Relaxed surfaces of Co2ZnMo (Fm-3m)

Miller indices refer to the conventional cell with roughly a = 5.8 Å. A slab's termination, or an adsorbate's site, needn't be the most stable one. Unless it was free, the lattice is the bulk crystal's, which may come from another functional.

A (110) slab (10 Co, 5 Mo and 5 Zn atoms, net moment 12 μB), relaxed in r2SCAN:
20
Lattice="4.1159 0 0 0 5.8208 0 0 0 22.8119" pbc="T T F"
Zn 0 0 7.218
Co 2.058 1.452 7.288
Co 2.058 4.369 7.288
Mo 0 2.91 7.411
Mo 2.058 0 9.32
Co 0 1.454 9.327
Co 0 4.367 9.327
Zn 2.058 2.91 9.366
Zn 0 0 11.406
Co 2.058 1.446 11.406
Mo 0 2.91 11.406
Co 2.058 4.375 11.406
Zn 2.058 2.91 13.446
Mo 2.058 0 13.492
Co 0 1.454 13.485
Co 0 4.367 13.485
Mo 0 2.91 15.401
Co 2.058 1.452 15.524
Co 2.058 4.369 15.524
Zn 0 0 15.594

A (111) slab (16 Co, 8 Mo and 8 Zn atoms, net moment 17.7 μB), relaxed in r2SCAN:
32
Lattice="4.1159 0 0 0 7.129 0 0 0 28.0226" pbc="T T F"
Zn 0 7.101 7.399
Co 0 2.377 8.193
Co 2.058 5.878 8.199
Mo 2.058 1.145 8.956
Mo 0 4.765 9.066
Co 2.058 3.524 9.578
Co 0 0.003 9.88
Zn 0 2.396 10.668
Zn 2.058 5.9 10.671
Co 2.058 1.168 11.454
Co 0 4.758 11.515
Mo 0 0.006 12.349
Mo 2.058 3.556 12.3
Co 0 2.392 13.193
Co 2.058 5.921 13.163
Zn 2.058 1.184 13.987
Zn 0 4.757 14.036
Co 2.058 3.549 14.83
Co 0 0.019 14.859
Mo 0 2.385 15.723
Mo 2.058 5.935 15.674
Co 2.058 1.183 16.508
Co 0 4.773 16.569
Zn 0 0.041 17.352
Zn 2.058 3.545 17.354
Co 2.058 5.938 18.143
Co 0 2.417 18.445
Mo 2.058 1.176 18.956
Mo 0 4.796 19.067
Co 0 0.063 19.824
Co 2.058 3.564 19.83
Zn 2.058 5.969 20.624

A (331) slab (32 Co, 16 Mo and 16 Zn atoms, net moment 35 μB), relaxed in r2SCAN:
64
Lattice="4.1159 0 0 0 17.941 0 0 0 25.2631" pbc="T T F"
Zn 0 17.874 7.381
Co 0 7.52 7.656
Co 2.058 16.395 7.705
Mo 2.058 6.09 8.098
Mo 0 15.109 8.096
Co 0 4.68 8.289
Co 2.058 13.647 8.332
Zn 2.058 3.207 8.497
Zn 0 12.226 8.578
Co 2.058 10.858 9.003
Co 0 1.832 9.074
Mo 2.058 0.477 9.19
Co 2.058 8.092 9.404
Mo 0 9.462 9.375
Co 0 16.953 9.661
Zn 0 6.625 9.974
Zn 2.058 15.542 10.029
Co 2.058 5.167 10.24
Co 0 14.124 10.31
Mo 0 3.758 10.609
Mo 2.058 12.72 10.608
Co 2.058 2.367 10.921
Co 0 11.327 11.008
Zn 0 0.927 11.33
Zn 2.058 9.904 11.311
Co 0 8.526 11.622
Co 2.058 17.481 11.601
Mo 2.058 7.085 11.912
Mo 0 16.045 12
Co 0 5.678 12.28
Co 2.058 14.619 12.331
Zn 2.058 4.254 12.602
Zn 0 13.215 12.662
Co 0 2.85 12.932
Co 2.058 11.791 12.983
Mo 2.058 1.424 13.264
Mo 0 10.384 13.351
Co 2.058 8.942 13.641
Co 0 17.928 13.662
Zn 2.058 16.542 13.933
Zn 0 7.565 13.952
Co 2.058 6.142 14.255
Co 0 15.101 14.343
Mo 0 4.749 14.655
Mo 2.058 13.711 14.655
Co 2.058 3.345 14.953
Co 0 12.302 15.023
Zn 0 1.927 15.234
Zn 2.058 10.844 15.289
Co 2.058 0.515 15.602
Mo 2.058 8.007 15.888
Co 0 9.377 15.859
Mo 0 16.992 16.073
Co 2.058 15.637 16.189
Co 0 6.611 16.26
Zn 2.058 5.243 16.685
Zn 0 14.262 16.766
Co 0 3.822 16.931
Co 2.058 12.789 16.974
Mo 2.058 2.36 17.168
Mo 0 11.379 17.165
Co 0 1.074 17.558
Co 2.058 9.949 17.607
Zn 2.058 17.535 17.882

A (211) slab (18 Co, 9 Mo and 9 Zn atoms, net moment 18.2 μB), relaxed in r2SCAN:
36
Lattice="4.1159 0 0 0 10.082 0 0 0 24.0854" pbc="T T F"
Zn 2.058 3.567 7.3
Co 2.058 1.026 7.353
Mo 2.058 8.465 7.439
Co 2.058 6.068 7.465
Co 0 2.491 8.337
Co 0 7.58 8.346
Zn 0 0.013 8.391
Mo 0 5.047 8.473
Mo 2.058 1.711 9.636
Co 2.058 4.226 9.678
Zn 2.058 6.76 9.742
Co 2.058 9.258 9.652
Co 0 0.823 10.847
Zn 0 3.337 10.814
Co 0 5.87 10.843
Mo 0 8.409 10.88
Zn 2.058 0 12.043
Co 2.058 2.513 12.027
Mo 2.058 5.041 12.043
Co 2.058 7.569 12.058
Mo 0 1.673 13.206
Co 0 4.212 13.242
Co 0 9.259 13.238
Zn 0 6.745 13.271
Zn 2.058 3.322 14.343
Co 2.058 0.824 14.434
Co 2.058 5.856 14.407
Mo 2.058 8.371 14.45
Mo 0 5.035 15.613
Co 0 2.502 15.739
Co 0 7.591 15.748
Zn 0 10.069 15.695
Mo 2.058 1.617 16.646
Co 2.058 4.014 16.62
Co 2.058 9.056 16.733
Zn 2.058 6.515 16.785
